Relaxed crystal structures

Y2MnH6 (Fm-3m), relaxed in r2SCAN:
{"group": "Fm-3m", "cell": {"a": 6.928}, "sites": [["Y", "8c", 0.25, 0.25, 0.25], ["Mn", "4a", 0, 0, 0], ["H", "24e", 0.2396, 0, 0]]}

Pd2MnSb (Fm-3m), relaxed in r2SCAN:
{"group": "Fm-3m", "cell": {"a": 6.439}, "sites": [["Mn", "4a", 0, 0, 0], ["Sb", "4b", 0.5, 0.5, 0.5], ["Pd", "8c", 0.25, 0.25, 0.25]]}

YMnRh2 (Fm-3m), relaxed in r2SCAN:
{"group": "Fm-3m", "cell": {"a": 6.47}, "sites": [["Mn", "4a", 0, 0, 0], ["Y", "4b", 0.5, 0.5, 0.5], ["Rh", "8c", 0.25, 0.25, 0.25]]}

Mg2MnH6 (I4/mmm), relaxed in r2SCAN:
{"group": "I4/mmm", "cell": {"a": 4.506, "c": 6.681}, "sites": [["Mg", "4d", 0, 0.5, 0.25], ["Mn", "2a", 0, 0, 0], ["H", "4e", 0, 0, 0.2385], ["H", "8h", 0.251, 0.251, 0]]}

Sc2MnH6 (Fm-3m), relaxed in r2SCAN:
{"group": "Fm-3m", "cell": {"a": 6.502}, "sites": [["Sc", "8c", 0.25, 0.25, 0.25], ["Mn", "4a", 0, 0, 0], ["H", "24e", 0.2501, 0, 0]]}

La2MnH6 (Fm-3m), relaxed in r2SCAN:
{"group": "Fm-3m", "cell": {"a": 7.359}, "sites": [["La", "8c", 0.25, 0.25, 0.25], ["Mn", "4a", 0, 0, 0], ["H", "24e", 0.2288, 0, 0]]}

Ca2ReMnH6 (Fm-3m), relaxed in r2SCAN:
{"group": "Fm-3m", "cell": {"a": 7.369}, "sites": [["Ca", "8c", 0.25, 0.25, 0.25], ["Re", "4a", 0, 0, 0], ["Mn", "4b", 0.5, 0.5, 0.5], ["H", "24e", 0.2439, 0, 0]]}

K2ReMnH6 (Fm-3m), relaxed in r2SCAN:
{"group": "Fm-3m", "cell": {"a": 7.752}, "sites": [["K", "8c", 0.25, 0.25, 0.25], ["Re", "4a", 0, 0, 0], ["Mn", "4b", 0.5, 0.5, 0.5], ["H", "24e", 0.2377, 0, 0]]}

Sc2MnIr (Fm-3m), relaxed in r2SCAN:
{"group": "Fm-3m", "cell": {"a": 6.58}, "sites": [["Mn", "4a", 0, 0, 0], ["Ir", "4b", 0.5, 0.5, 0.5], ["Sc", "8c", 0.25, 0.25, 0.25]]}

Sc2MnPt (Fm-3m), relaxed in r2SCAN:
{"group": "Fm-3m", "cell": {"a": 6.641}, "sites": [["Mn", "4a", 0, 0, 0], ["Pt", "4b", 0.5, 0.5, 0.5], ["Sc", "8c", 0.25, 0.25, 0.25]]}

Sc2MnOs (Fm-3m), relaxed in r2SCAN:
{"group": "Fm-3m", "cell": {"a": 6.543}, "sites": [["Mn", "4a", 0, 0, 0], ["Os", "4b", 0.5, 0.5, 0.5], ["Sc", "8c", 0.25, 0.25, 0.25]]}

Zr2MnOs (Fm-3m), relaxed in r2SCAN:
{"group": "Fm-3m", "cell": {"a": 6.599}, "sites": [["Mn", "4a", 0, 0, 0], ["Os", "4b", 0.5, 0.5, 0.5], ["Zr", "8c", 0.25, 0.25, 0.25]]}

Hf2MnIr (Fm-3m), relaxed in r2SCAN:
{"group": "Fm-3m", "cell": {"a": 6.412}, "sites": [["Mn", "4a", 0, 0, 0], ["Ir", "4b", 0.5, 0.5, 0.5], ["Hf", "8c", 0.25, 0.25, 0.25]]}

Hf2MnOs (Fm-3m), relaxed in r2SCAN:
{"group": "Fm-3m", "cell": {"a": 6.41}, "sites": [["Mn", "4a", 0, 0, 0], ["Os", "4b", 0.5, 0.5, 0.5], ["Hf", "8c", 0.25, 0.25, 0.25]]}
